Relaxed point defects in Ba3Sr2O8F2 (C2/m)

Each is one defect in a periodic cell, named by the atoms that it adds and removes. Nearby atoms may have rearranged, and its site needn't be the most stable one. Unless it was free, the lattice is the bulk crystal's, which may come from another functional.

O in place of one Ba atom (Ba23F16O65Sr16, charge -1, atomic moments summing to 0.9 μB), loosely relaxed in r2SCAN:
120
Lattice="-7.6776 7.5695 0.0663 -7.6776 -7.5695 0.0663 -3.0716 0 16.5041" pbc="T T T"
Ba -7.668 -3.906 0.083
Ba -3.871 -1.839 0.13
Ba -7.678 0.02 0.075
Ba -3.761 1.874 0.051
O -6.144 -1.872 1.427
O -9.959 0.011 1.432
O -6.114 1.913 1.41
O -9.961 3.774 1.422
O -6.065 -5.522 1.538
O -9.954 -3.751 1.452
O -2.328 0.077 1.523
O -6.075 5.585 1.522
O -11.263 -3.781 2.15
O -7.447 -1.867 2.14
O -11.27 0.011 2.135
O -7.429 1.925 2.107
O -7.357 -5.523 2.225
O -3.656 0.054 2.191
O -11.247 3.814 2.169
O -7.324 5.549 2.207
Ba -13.597 0.047 3.378
Ba -9.695 5.717 3.447
Ba -9.68 -5.658 3.481
Ba -5.845 -3.723 3.498
Ba -9.724 -1.872 3.468
Ba -5.882 0.021 3.453
Ba -9.72 1.908 3.46
Ba -5.817 3.708 3.519
O -8.143 3.793 4.746
O -8.146 -3.736 4.788
O -12.001 -1.851 4.763
O -4.278 -1.854 4.766
O -15.792 0.006 4.838
O -8.136 0.019 4.769
O -11.988 1.879 4.78
O -4.272 1.872 4.796
O -1.698 -0.006 5.504
O -9.379 -3.762 5.623
O -13.201 -1.946 5.649
O -5.516 -1.883 5.601
O -9.385 0.005 5.583
O -13.209 1.941 5.64
O -5.521 1.897 5.612
O -9.369 3.776 5.589
Sr -7.927 -5.678 6.618
Sr -11.8 0.003 6.636
Sr -4.079 -0.001 6.628
Sr -7.924 5.675 6.618
Sr -11.74 -3.775 6.695
Sr -7.938 -1.867 6.658
Sr -7.932 1.884 6.651
Sr -11.741 3.784 6.674
F -6.602 -3.779 7.513
F -10.414 -1.865 7.548
F -6.572 0 7.539
F -10.406 1.876 7.532
F -6.586 3.781 7.522
F -10.404 -5.687 7.568
F -14.263 -0.001 7.562
F -10.409 5.683 7.567
F -8.021 -5.706 9.065
F -11.806 -3.785 9.131
F -8.001 -1.866 9.106
F -11.828 -0.004 9.101
F -4.148 0.002 9.079
F -7.984 1.857 9.096
F -11.822 3.754 9.117
F -8.008 5.671 9.074
Sr -6.703 -3.8 9.939
Sr -10.482 -5.682 10.032
Sr -10.472 -1.877 10.001
Sr -14.336 -0.025 10.007
Sr -6.593 -0.007 10.029
Sr -10.45 1.861 9.979
Sr -6.658 3.767 9.965
Sr -10.502 5.665 10.03
O -5.228 -1.997 10.941
O -12.881 -1.885 11.04
O -12.93 1.86 11.009
O -5.194 1.936 11.02
O -9.014 3.769 11.009
O -9.01 -3.773 11.056
O -16.721 -0.005 11.138
O -9.021 -0.008 11.085
O -2.616 0 11.821
O -14.171 1.79 11.842
O -10.254 3.717 11.835
O -10.257 -3.76 11.868
O -14.124 -1.875 11.864
O -6.362 -1.835 11.905
O -10.278 0 11.888
O -6.408 1.862 11.887
Ba -12.605 3.618 13.03
Ba -8.74 -5.683 13.21
Ba -12.557 -3.726 13.151
Ba -8.675 -1.895 13.185
Ba -12.542 -0.023 13.213
Ba -8.697 1.9 13.189
Ba -8.674 5.687 13.154
Ba -4.772 0.046 13.341
O -11.012 5.378 14.175
O -11.04 -5.494 14.443
O -7.134 -3.781 14.498
O -10.976 -1.883 14.542
O -14.801 0.001 14.531
O -7.141 -0.02 14.513
O -10.993 1.877 14.517
O -7.152 3.805 14.494
O -12.256 5.438 14.966
O -12.338 -5.479 15.122
O -8.443 -3.756 15.211
O -12.291 -1.875 15.241
O -16.126 -0.013 15.222
O -8.45 0.019 15.221
O -12.304 1.899 15.225
O -8.448 3.786 15.22
O -4.414 -1.211 15.964
Ba -14.594 -1.87 16.587
Ba -14.619 1.885 16.595
Ba -10.738 3.899 16.563

O in place of one Ba atom (Ba23F16O65Sr16, charge -3, atomic moments summing to 0.8 μB), loosely relaxed in r2SCAN:
120
Lattice="-7.6776 7.5695 0.0663 -7.6776 -7.5695 0.0663 -3.0716 0 16.5041" pbc="T T T"
Ba -7.589 0.063 0.103
Ba -3.732 -1.69 0.157
O -6.439 2.253 1.114
O -1.73 -0.237 1.236
O -9.896 -3.807 1.354
O -6.107 -1.958 1.384
O -9.923 0.008 1.393
O -9.885 3.746 1.41
O -6.009 -5.556 1.491
O -5.967 5.532 1.515
O -4.279 0.61 1.83
O -11.195 -3.767 2.068
O -7.413 -1.927 2.102
O -11.217 -0.001 2.129
O -7.302 -5.507 2.224
O -7.225 1.649 2.235
O -11.169 3.78 2.162
O -7.201 5.398 2.328
O -3.576 -0.429 2.557
Ba -9.704 -5.871 3.216
Ba -13.606 -0.032 3.279
Ba -9.696 -1.974 3.419
Ba -9.663 1.847 3.43
Ba -5.725 3.562 3.376
Ba -5.785 -3.785 3.459
Ba -9.511 5.567 3.464
Ba -5.897 -0.198 3.623
O -8.115 -3.783 4.762
O -11.967 -1.919 4.761
O -8.158 -0.088 4.801
O -15.754 -0.006 4.819
O -11.965 1.791 4.764
O -4.187 1.786 4.824
O -8.041 3.622 4.8
O -4.215 -2.024 4.879
O -1.619 -0.12 5.537
O -9.38 -3.819 5.554
O -13.176 -1.994 5.631
O -9.401 -0.026 5.611
O -5.457 1.784 5.619
O -9.295 3.706 5.612
O -5.455 -1.993 5.724
O -13.165 1.92 5.652
Sr -7.926 -5.715 6.556
Sr -11.721 -3.843 6.631
Sr -7.941 -1.954 6.649
Sr -11.787 -0.056 6.59
Sr -3.97 -0.075 6.593
Sr -7.887 1.823 6.645
Sr -7.831 5.612 6.6
Sr -11.689 3.71 6.68
F -6.619 -3.847 7.533
F -10.399 -1.925 7.54
F -6.586 -0.06 7.532
F -14.236 -0.022 7.548
F -6.537 3.712 7.531
F -10.376 -5.717 7.558
F -10.388 1.813 7.554
F -10.326 5.607 7.584
F -8.004 -5.706 9.05
F -4.14 -0.013 9.043
F -11.785 -3.785 9.107
F -8.003 -1.883 9.099
F -11.824 -0.02 9.081
F -7.983 1.859 9.092
F -11.818 3.744 9.121
F -7.944 5.663 9.055
Sr -10.472 -5.677 9.991
Sr -6.675 -3.802 9.952
Sr -10.459 -1.882 9.988
Sr -14.318 0 9.999
Sr -6.601 -0.005 9.986
Sr -10.478 1.86 9.985
Sr -6.644 3.78 9.96
Sr -10.496 5.662 10.005
O -5.215 -1.957 10.946
O -9.013 -3.832 11.013
O -12.89 -1.881 11.014
O -12.894 1.878 11.024
O -5.197 1.916 10.979
O -9.041 3.746 10.961
O -16.725 -0.037 11.058
O -9.018 -0.008 11.058
O -10.241 -3.676 11.845
O -14.13 -1.818 11.849
O -6.423 -1.834 11.816
O -2.611 0.077 11.75
O -14.142 1.848 11.848
O -6.432 1.94 11.819
O -10.25 3.808 11.836
O -10.278 0.023 11.859
Ba -12.54 -3.67 13.138
Ba -8.726 1.945 13.142
Ba -12.572 3.752 13.134
Ba -8.736 -5.652 13.206
Ba -8.658 -1.864 13.214
Ba -12.526 0.033 13.238
Ba -4.804 0.087 13.241
Ba -8.761 5.781 13.152
O -11.044 -5.47 14.341
O -11.114 5.637 14.278
O -7.147 -3.806 14.447
O -7.204 3.948 14.354
O -10.962 -1.852 14.504
O -14.796 0.048 14.5
O -7.137 0.073 14.459
O -10.986 1.942 14.46
O -4.775 -1.958 14.872
O -12.345 -5.464 15.053
O -8.458 0.059 15.137
O -8.478 3.884 15.129
O -8.421 -3.727 15.208
O -12.269 -1.855 15.22
O -16.108 0.026 15.227
O -12.265 1.916 15.222
Ba -6.866 2.049 16.357
Ba -10.798 4.241 16.5
Ba -10.692 -3.935 16.562
Ba -14.583 -1.815 16.58
Ba -14.579 1.94 16.592

O in place of one Ba atom (Ba23F16O65Sr16, charge +1, atomic moments summing to 2.6 μB), loosely relaxed in r2SCAN:
120
Lattice="-7.6776 7.5695 0.0663 -7.6776 -7.5695 0.0663 -3.0716 0 16.5041" pbc="T T T"
Ba -3.833 1.901 0.034
Ba -7.668 -7.554 0.075
O -9.902 0.056 1.314
O -6.225 5.569 1.317
O -6.176 -5.606 1.364
O -9.941 -3.786 1.425
O -6.111 -1.899 1.379
O -2.266 0.013 1.372
O -6.123 1.916 1.394
O -9.938 3.799 1.44
O -7.417 -5.591 1.995
O -11.198 0.1 1.987
O -7.434 5.619 1.987
O -11.234 -3.774 2.15
O -7.412 -1.896 2.089
O -3.578 0.018 2.077
O -7.434 1.911 2.095
O -11.256 3.807 2.12
Ba -9.675 -1.85 3.388
Ba -5.876 0 3.433
Ba -5.907 3.789 3.418
Ba -9.701 -5.691 3.497
Ba -5.87 -3.848 3.455
Ba -9.755 1.887 3.455
Ba -9.704 5.712 3.48
O -12.394 -1.298 3.797
O -8.17 -3.764 4.75
O -4.307 -1.898 4.716
O -8.18 0.037 4.744
O -4.323 1.951 4.717
O -8.157 3.8 4.761
O -15.809 0.01 4.858
O -11.988 1.968 4.913
O -12.048 -1.9 4.979
O -9.435 -3.77 5.54
O -5.556 -1.884 5.529
O -9.45 -0.034 5.529
O -1.736 0.007 5.476
O -9.414 3.795 5.547
O -5.555 1.839 5.555
O -13.176 2.043 5.693
O -13.168 -2.109 5.854
Sr -7.944 -5.671 6.629
Sr -7.986 -1.882 6.62
Sr -4.117 -0.011 6.602
Sr -7.972 1.89 6.633
Sr -7.957 5.711 6.64
Sr -11.848 0.072 6.677
Sr -11.749 3.886 6.731
Sr -11.742 -3.943 6.789
F -6.609 -3.756 7.509
F -10.501 -1.902 7.514
F -6.603 -0.002 7.496
F -10.45 1.919 7.544
F -6.628 3.764 7.527
F -10.374 -5.761 7.581
F -14.259 0.022 7.57
F -10.396 5.727 7.568
F -8 -5.681 9.089
F -8.041 -1.871 9.075
F -11.859 0.024 9.122
F -4.182 0.002 9.057
F -8.028 1.882 9.086
F -11.841 3.832 9.148
F -8.007 5.705 9.09
F -11.832 -3.836 9.178
Sr -10.476 -5.699 10.036
Sr -6.683 -3.767 9.958
Sr -10.512 -1.882 9.981
Sr -14.333 0.008 10.034
Sr -6.659 0.01 9.957
Sr -10.501 1.909 10
Sr -6.687 3.787 9.973
Sr -10.481 5.701 10.027
O -9.059 -3.768 11.042
O -5.217 -1.888 11.014
O -9.058 0.009 11.045
O -5.22 1.903 11.025
O -12.895 -1.9 11.083
O -12.898 1.925 11.079
O -9.053 3.792 11.054
O -16.707 0.003 11.165
O -6.459 -1.861 11.837
O -2.616 0.011 11.825
O -10.279 -3.782 11.9
O -14.141 -1.895 11.902
O -10.304 0.015 11.864
O -14.141 1.917 11.902
O -6.457 1.885 11.855
O -10.284 3.802 11.894
Ba -8.722 -1.866 13.133
Ba -12.585 0.005 13.148
Ba -4.887 0.012 13.135
Ba -8.715 1.899 13.137
Ba -12.577 3.809 13.145
Ba -8.715 -5.663 13.163
Ba -12.578 -3.782 13.153
Ba -8.715 5.685 13.168
O -10.997 -5.657 14.533
O -7.177 -3.74 14.477
O -11.022 -1.854 14.484
O -7.16 0.02 14.491
O -11.018 1.878 14.47
O -7.175 3.793 14.511
O -10.999 5.678 14.534
O -14.845 0.007 14.568
O -12.306 -5.663 15.239
O -8.475 -3.76 15.198
O -12.328 -1.859 15.195
O -8.465 0.016 15.198
O -12.33 1.874 15.165
O -8.471 3.803 15.23
O -12.305 5.685 15.243
O -16.152 0.016 15.278
Ba -10.783 -3.687 16.468
Ba -6.905 -1.867 16.531
Ba -10.714 0.014 16.534
Ba -14.582 1.931 16.547
Ba -10.809 3.691 16.458
Ba -14.587 -1.859 16.596

O in place of one Sr atom (Ba24F16O65Sr15, charge -2), relaxed in r2SCAN:
120
Lattice="-7.6776 7.5695 0.0663 -7.6776 -7.5695 0.0663 -3.0716 0 16.5041" pbc="T T T"
Ba -11.507 -1.896 0.119
Ba -11.514 1.893 0.121
Ba -15.299 0.011 0.212
O -6.145 -1.812 1.288
O -2.266 -0.003 1.331
O -6.127 1.858 1.305
O -6.102 -5.632 1.362
O -9.93 -3.795 1.407
O -9.962 -0.016 1.423
O -9.931 3.805 1.373
O -6.092 5.664 1.384
O -7.464 -1.809 1.989
O -3.57 0.002 2.049
O -7.444 1.887 1.998
O -7.381 -5.674 2.12
O -11.25 -3.82 2.091
O -11.279 -0.002 2.126
O -11.244 3.832 2.068
O -7.382 5.711 2.124
Ba -5.904 -3.59 3.283
Ba -5.861 0.063 3.395
Ba -5.877 3.729 3.382
Ba -9.666 -5.679 3.478
Ba -9.749 -1.883 3.531
Ba -9.673 1.854 3.471
Ba -9.679 5.655 3.473
Ba -13.43 -0.026 3.796
O -11.968 2.221 4.538
O -4.32 -1.738 4.619
O -8.116 -3.745 4.677
O -12.038 -2.101 4.714
O -8.051 -0.033 4.69
O -4.273 1.9 4.705
O -8.133 3.708 4.69
O -15.831 0.01 4.835
O -13.287 2.226 5.258
O -13.345 -2.149 5.429
O -9.359 -3.835 5.499
O -1.747 -0.056 5.478
O -9.308 -0.006 5.504
O -5.522 1.835 5.52
O -9.394 3.765 5.485
O -5.456 -2.025 5.551
O -13.222 1.321 6.342
Sr -7.938 -1.91 6.629
Sr -4.091 -0.046 6.579
Sr -7.931 1.849 6.645
Sr -7.962 5.577 6.632
Sr -8.026 -5.716 6.727
Sr -11.791 -3.709 6.67
Sr -11.775 3.592 6.731
F -6.633 -3.79 7.522
F -6.548 -0.035 7.51
F -6.582 3.727 7.536
F -10.462 5.583 7.538
F -10.47 -5.681 7.561
F -10.166 -2.2 7.632
F -10.11 2.151 7.685
F -14.81 -0.108 7.771
F -7.911 -1.88 9.149
F -4.127 -0.035 9.074
F -8.043 -5.628 9.197
F -11.886 -3.81 9.176
F -7.881 1.818 9.163
F -11.893 3.75 9.201
F -8.049 5.513 9.173
F -11.876 -0.028 9.325
Sr -10.481 -5.684 10.01
Sr -6.64 -3.795 9.979
Sr -10.491 -1.886 9.952
Sr -14.299 -0.038 10.032
Sr -6.575 -0.033 9.977
Sr -10.496 1.829 9.983
Sr -6.628 3.734 9.986
Sr -10.456 5.626 9.991
O -9.045 -3.774 11.09
O -12.886 -1.959 11.149
O -5.173 -1.916 11.072
O -16.708 -0.028 11.141
O -9.043 -0.03 11.081
O -5.161 1.849 11.082
O -12.898 1.897 11.144
O -9.038 3.723 11.104
O -2.595 -0.017 11.835
O -10.286 -3.803 11.915
O -6.425 -1.889 11.883
O -6.415 1.874 11.889
O -10.283 3.779 11.924
O -14.135 -1.904 11.961
O -10.254 -0.008 11.956
O -14.136 1.898 11.972
Ba -8.713 -5.682 13.174
Ba -12.546 -3.791 13.21
Ba -8.718 -1.909 13.151
Ba -12.554 -0.009 13.18
Ba -4.846 -0.011 13.167
Ba -8.71 1.888 13.16
Ba -12.55 3.784 13.209
Ba -8.709 5.663 13.177
O -10.981 -5.678 14.54
O -7.157 -3.786 14.499
O -10.999 -1.909 14.522
O -7.155 -0.001 14.47
O -11 1.918 14.519
O -7.148 3.78 14.503
O -10.974 5.686 14.54
O -14.821 -0.004 14.576
O -8.471 -3.786 15.198
O -12.32 -1.903 15.212
O -8.461 -0.001 15.185
O -12.319 1.906 15.212
O -8.465 3.776 15.197
O -12.283 5.693 15.247
O -12.288 -5.697 15.251
O -16.14 -0.006 15.268
Ba -6.889 -1.875 16.504
Ba -10.774 0.017 16.513
Ba -6.891 1.884 16.52
Ba -10.755 -3.786 16.553
Ba -10.734 3.811 16.561

O in place of one Sr atom (Ba24F16O65Sr15, charge -4), relaxed in r2SCAN:
120
Lattice="-7.6776 7.5695 0.0663 -7.6776 -7.5695 0.0663 -3.0716 0 16.5041" pbc="T T T"
Ba -3.805 -1.883 0.037
Ba -3.805 1.883 0.037
Ba -15.258 0 0.258
O -6.177 -5.518 1.18
O -6.177 5.519 1.18
O -9.965 -3.722 1.32
O -6.113 -1.842 1.304
O -9.958 0 1.322
O -2.256 0 1.307
O -6.113 1.842 1.305
O -9.965 3.722 1.32
O -7.488 -5.531 1.883
O -7.487 5.532 1.883
O -7.419 -1.85 2.024
O -11.297 0 1.998
O -7.42 1.851 2.024
O -11.248 -3.805 2.067
O -3.536 0 2.065
O -11.248 3.805 2.067
Ba -5.879 -3.913 3.325
Ba -5.879 3.913 3.325
Ba -9.788 -1.848 3.405
Ba -5.835 0 3.441
Ba -9.788 1.847 3.405
Ba -9.602 -5.667 3.47
Ba -9.602 5.667 3.47
O -8.148 -3.577 4.57
O -4.318 -1.967 4.615
O -4.319 1.967 4.615
O -8.148 3.577 4.57
O -8.122 0 4.656
O -11.951 -2.097 4.785
O -15.801 0 4.759
O -11.951 2.097 4.785
O -1.759 0 5.348
O -9.263 -3.885 5.517
O -13.251 -2.161 5.515
O -9.368 0.001 5.479
O -13.251 2.161 5.515
O -9.262 3.886 5.518
O -5.445 -1.745 5.58
O -5.445 1.745 5.581
Ba -11.971 0 6.505
Sr -11.795 -3.802 6.611
Sr -7.926 -1.919 6.566
Sr -3.859 0 6.583
Sr -7.926 1.92 6.566
Sr -11.795 3.802 6.611
Sr -7.861 -5.813 6.704
Sr -7.861 5.814 6.705
F -10.399 -5.522 7.427
F -10.399 5.522 7.427
F -6.537 -3.731 7.497
F -10.317 -2.007 7.542
F -6.707 0 7.489
F -10.317 2.008 7.542
F -6.536 3.732 7.497
O -14.214 0.001 7.597
F -1.635 0 8.465
F -4.301 0 8.993
F -11.79 -3.848 9.149
F -7.958 -1.899 9.1
F -7.958 1.9 9.101
F -11.79 3.848 9.149
F -7.941 -5.43 9.164
F -11.643 0 9.201
F -7.941 5.431 9.165
Sr -10.323 -5.771 9.841
Sr -10.323 5.772 9.841
Sr -6.518 -3.717 9.94
Sr -14.444 0 9.866
Sr -6.616 0 9.927
Sr -6.518 3.718 9.94
Sr -10.437 -1.926 9.962
Sr -10.437 1.926 9.962
O -12.895 -1.866 11.032
O -9.008 0 11.037
O -12.895 1.867 11.032
O -9.049 -3.821 11.075
O -5.128 -1.843 11.068
O -5.128 1.843 11.067
O -9.049 3.822 11.075
O -16.499 0 11.401
O -2.582 0.001 11.674
O -6.415 -1.857 11.831
O -6.415 1.859 11.83
O -10.264 -3.702 11.932
O -14.086 -2.019 11.923
O -10.238 0.001 11.881
O -14.086 2.02 11.923
O -10.264 3.704 11.932
Ba -8.703 -5.639 13.145
Ba -8.684 -1.871 13.133
Ba -12.595 0 13.058
Ba -4.809 0 13.141
Ba -8.684 1.871 13.133
Ba -8.703 5.639 13.145
Ba -12.524 -3.807 13.171
Ba -12.524 3.808 13.171
O -11.019 -1.84 14.434
O -11.019 1.84 14.434
O -10.968 -5.69 14.513
O -7.135 -3.756 14.458
O -14.821 0 14.537
O -7.122 0 14.476
O -7.135 3.756 14.458
O -10.968 5.69 14.513
O -12.337 -1.856 15.131
O -12.337 1.857 15.132
O -12.292 -5.676 15.194
O -8.449 -3.707 15.156
O -16.166 0.001 15.179
O -8.443 0.001 15.165
O -8.449 3.707 15.156
O -12.291 5.677 15.195
Ba -10.765 -3.713 16.491
Ba -10.762 0 16.52
Ba -10.765 3.714 16.491
Ba -14.623 -1.88 16.571
Ba -14.623 1.88 16.571

O in place of one Sr atom (Ba24F16O65Sr15, charge -1, atomic moments summing to 0.9 μB), loosely relaxed in r2SCAN:
120
Lattice="-7.6776 7.5695 0.0663 -7.6776 -7.5695 0.0663 -3.0716 0 16.5041" pbc="T T T"
Ba -11.507 -1.888 0.105
Ba -11.511 1.892 0.11
Ba -15.315 0.008 0.17
O -6.143 -1.813 1.294
O -2.266 -0.001 1.334
O -6.122 1.876 1.324
O -6.096 -5.666 1.389
O -9.943 -3.788 1.43
O -9.956 -0.012 1.425
O -9.922 3.8 1.39
O -6.083 5.678 1.416
O -7.459 -1.809 1.994
O -3.571 0.007 2.047
O -7.442 1.896 2.011
O -7.391 -5.675 2.12
O -11.248 -3.783 2.139
O -11.241 3.816 2.076
O -7.385 5.714 2.132
O -11.254 -0.007 2.157
Ba -5.893 -3.589 3.285
Ba -5.904 3.696 3.331
Ba -5.849 0.055 3.393
Ba -9.673 -5.689 3.479
Ba -9.681 -1.882 3.494
Ba -9.666 1.856 3.464
Ba -9.693 5.664 3.455
Ba -13.489 0.027 3.641
O -4.316 -1.737 4.631
O -11.961 2.214 4.562
O -8.108 -3.78 4.692
O -8.049 -0.035 4.687
O -4.287 1.957 4.705
O -8.086 3.776 4.733
O -12.046 -2.053 4.794
O -15.829 -0.018 4.847
O -13.267 2.181 5.266
O -9.372 -3.818 5.486
O -13.264 -2.012 5.472
O -9.298 -0.009 5.501
O -1.763 -0.041 5.465
O -5.536 1.849 5.511
O -9.382 3.76 5.451
O -5.449 -2.063 5.554
O -13.238 1.228 6.278
Sr -7.933 -1.924 6.641
Sr -4.122 -0.053 6.591
Sr -8.041 -5.727 6.726
Sr -11.773 -3.769 6.725
Sr -7.91 1.856 6.655
Sr -8.059 5.596 6.688
Sr -11.772 3.607 6.755
F -6.603 -3.838 7.508
F -6.546 -0.039 7.495
F -6.575 3.787 7.514
F -10.473 5.587 7.541
F -10.469 -5.704 7.562
F -10.177 -2.216 7.626
F -10.095 2.173 7.675
F -14.792 -0.116 7.763
F -7.9 -1.894 9.127
F -4.133 -0.039 9.071
F -7.853 1.833 9.137
F -8.05 -5.638 9.184
F -11.885 -3.828 9.179
F -11.893 3.747 9.198
F -8.076 5.525 9.178
F -11.877 -0.027 9.306
Sr -10.481 -5.694 10.026
Sr -6.648 -3.803 9.984
Sr -10.494 -1.894 9.951
Sr -14.303 -0.037 10.037
Sr -6.583 -0.036 9.977
Sr -10.498 1.83 9.982
Sr -6.632 3.745 9.988
Sr -10.474 5.626 10.018
O -9.048 -3.779 11.087
O -12.882 -1.951 11.145
O -5.176 -1.921 11.068
O -16.714 -0.032 11.148
O -9.041 -0.036 11.068
O -12.897 1.891 11.139
O -5.167 1.851 11.077
O -9.045 3.717 11.098
O -2.602 -0.018 11.84
O -10.288 -3.803 11.914
O -6.427 -1.893 11.879
O -10.254 -0.004 11.94
O -6.42 1.877 11.885
O -10.286 3.781 11.924
O -14.132 -1.909 11.955
O -14.137 1.891 11.964
Ba -8.715 -1.91 13.146
Ba -8.712 -5.685 13.168
Ba -12.546 -3.794 13.202
Ba -12.555 -0.008 13.176
Ba -4.86 -0.009 13.154
Ba -8.709 1.886 13.153
Ba -12.557 3.776 13.195
Ba -8.709 5.665 13.167
O -10.983 -5.681 14.545
O -7.157 -3.79 14.507
O -10.998 -1.908 14.528
O -7.155 0.002 14.481
O -11.002 1.914 14.519
O -7.148 3.785 14.51
O -10.98 5.687 14.538
O -14.824 -0.004 14.579
O -8.468 -3.793 15.212
O -12.313 -1.904 15.228
O -8.461 0.001 15.195
O -12.316 1.904 15.22
O -8.46 3.781 15.212
O -12.288 5.689 15.246
O -12.289 -5.693 15.257
O -16.138 -0.007 15.278
Ba -10.75 -3.79 16.542
Ba -6.892 -1.88 16.498
Ba -10.767 0.019 16.498
Ba -6.892 1.885 16.511
Ba -10.743 3.809 16.533

O in place of one F atom (Ba24F15O65Sr16, charge -1), loosely relaxed in r2SCAN:
120
Lattice="-7.6776 7.5695 0.0663 -7.6776 -7.5695 0.0663 -3.0716 0 16.5041" pbc="T T T"
Ba -3.83 -1.89 0.042
Ba -3.831 1.887 0.042
Ba -7.675 7.567 0.074
O -6.114 -5.68 1.388
O -9.949 -3.783 1.42
O -6.121 -1.879 1.376
O -9.957 -0.003 1.415
O -2.276 -0.001 1.358
O -6.121 1.876 1.377
O -9.951 3.78 1.42
O -6.114 5.677 1.389
O -7.427 -5.667 2.091
O -11.265 -3.789 2.118
O -7.431 -1.889 2.082
O -11.277 0 2.105
O -3.579 -0.001 2.078
O -7.434 1.881 2.08
O -11.265 3.785 2.12
O -7.427 5.662 2.091
Ba -5.871 -3.78 3.438
Ba -5.862 -0.003 3.434
Ba -5.874 3.773 3.437
Ba -9.698 -5.669 3.5
Ba -9.716 -1.882 3.48
Ba -13.543 -0.004 3.523
Ba -9.717 1.88 3.481
Ba -9.698 5.667 3.499
O -8.144 -3.746 4.74
O -11.978 -1.922 4.722
O -4.306 -1.895 4.704
O -15.842 -0.001 4.745
O -8.109 -0.001 4.736
O -11.977 1.891 4.734
O -4.306 1.884 4.704
O -8.144 3.745 4.742
O -13.22 -1.966 5.543
O -5.539 -1.892 5.544
O -9.368 -0.003 5.545
O -1.714 -0.001 5.461
O -5.539 1.898 5.544
O -13.224 1.985 5.542
O -9.39 -3.78 5.559
O -9.393 3.775 5.557
Sr -7.952 -1.898 6.628
Sr -4.095 0 6.59
Sr -7.954 1.894 6.628
Sr -7.86 -5.758 6.686
Sr -11.753 -3.783 6.654
Sr -11.752 3.784 6.656
Sr -7.862 5.754 6.685
Sr -11.992 0.003 6.765
F -10.441 -5.697 7.545
F -6.564 -3.767 7.52
F -10.452 -1.868 7.544
F -6.589 -0.001 7.511
F -10.45 1.87 7.546
F -6.565 3.764 7.519
F -10.44 5.698 7.545
O -14.265 -0.003 7.587
F -11.819 -3.791 9.126
F -8.009 -1.884 9.093
F -4.171 -0.001 9.061
F -8.008 1.882 9.094
F -11.818 3.79 9.127
F -8.08 -5.596 9.153
F -11.778 0 9.218
F -8.08 5.591 9.152
Sr -14.338 -0.002 9.908
Sr -10.478 -5.68 9.996
Sr -6.642 -3.784 9.964
Sr -10.476 -1.898 10
Sr -6.645 -0.002 9.965
Sr -10.475 1.897 10.001
Sr -6.641 3.781 9.964
Sr -10.478 5.68 9.997
O -5.201 -1.894 11.03
O -5.2 1.888 11.03
O -9.044 -3.773 11.086
O -12.894 -1.89 11.087
O -9.036 -0.002 11.072
O -12.897 1.883 11.085
O -9.043 3.772 11.088
O -16.711 -0.001 11.158
O -6.449 -1.883 11.849
O -2.622 -0.001 11.817
O -6.448 1.883 11.849
O -10.29 -3.78 11.905
O -14.114 -1.962 11.943
O -10.27 0 11.91
O -14.113 1.964 11.946
O -10.291 3.778 11.905
Ba -12.58 -0.001 13.146
Ba -4.874 -0.001 13.134
Ba -8.713 -5.68 13.155
Ba -12.551 -3.794 13.201
Ba -8.715 -1.894 13.17
Ba -8.714 1.89 13.171
Ba -12.551 3.794 13.202
Ba -8.713 5.678 13.156
O -10.991 -5.687 14.541
O -7.157 -3.778 14.506
O -11.005 -1.889 14.517
O -7.157 -0.002 14.496
O -11.006 1.885 14.516
O -7.156 3.775 14.505
O -10.991 5.685 14.541
O -14.835 -0.001 14.557
O -12.309 -5.683 15.235
O -8.473 -3.784 15.201
O -12.316 -1.893 15.223
O -8.464 -0.001 15.209
O -12.315 1.89 15.224
O -8.473 3.78 15.2
O -12.309 5.68 15.234
O -16.148 0 15.26
Ba -10.759 -0.002 16.544
Ba -10.749 -3.785 16.563
Ba -14.589 -1.896 16.597
Ba -14.588 1.893 16.596
Ba -10.749 3.782 16.564
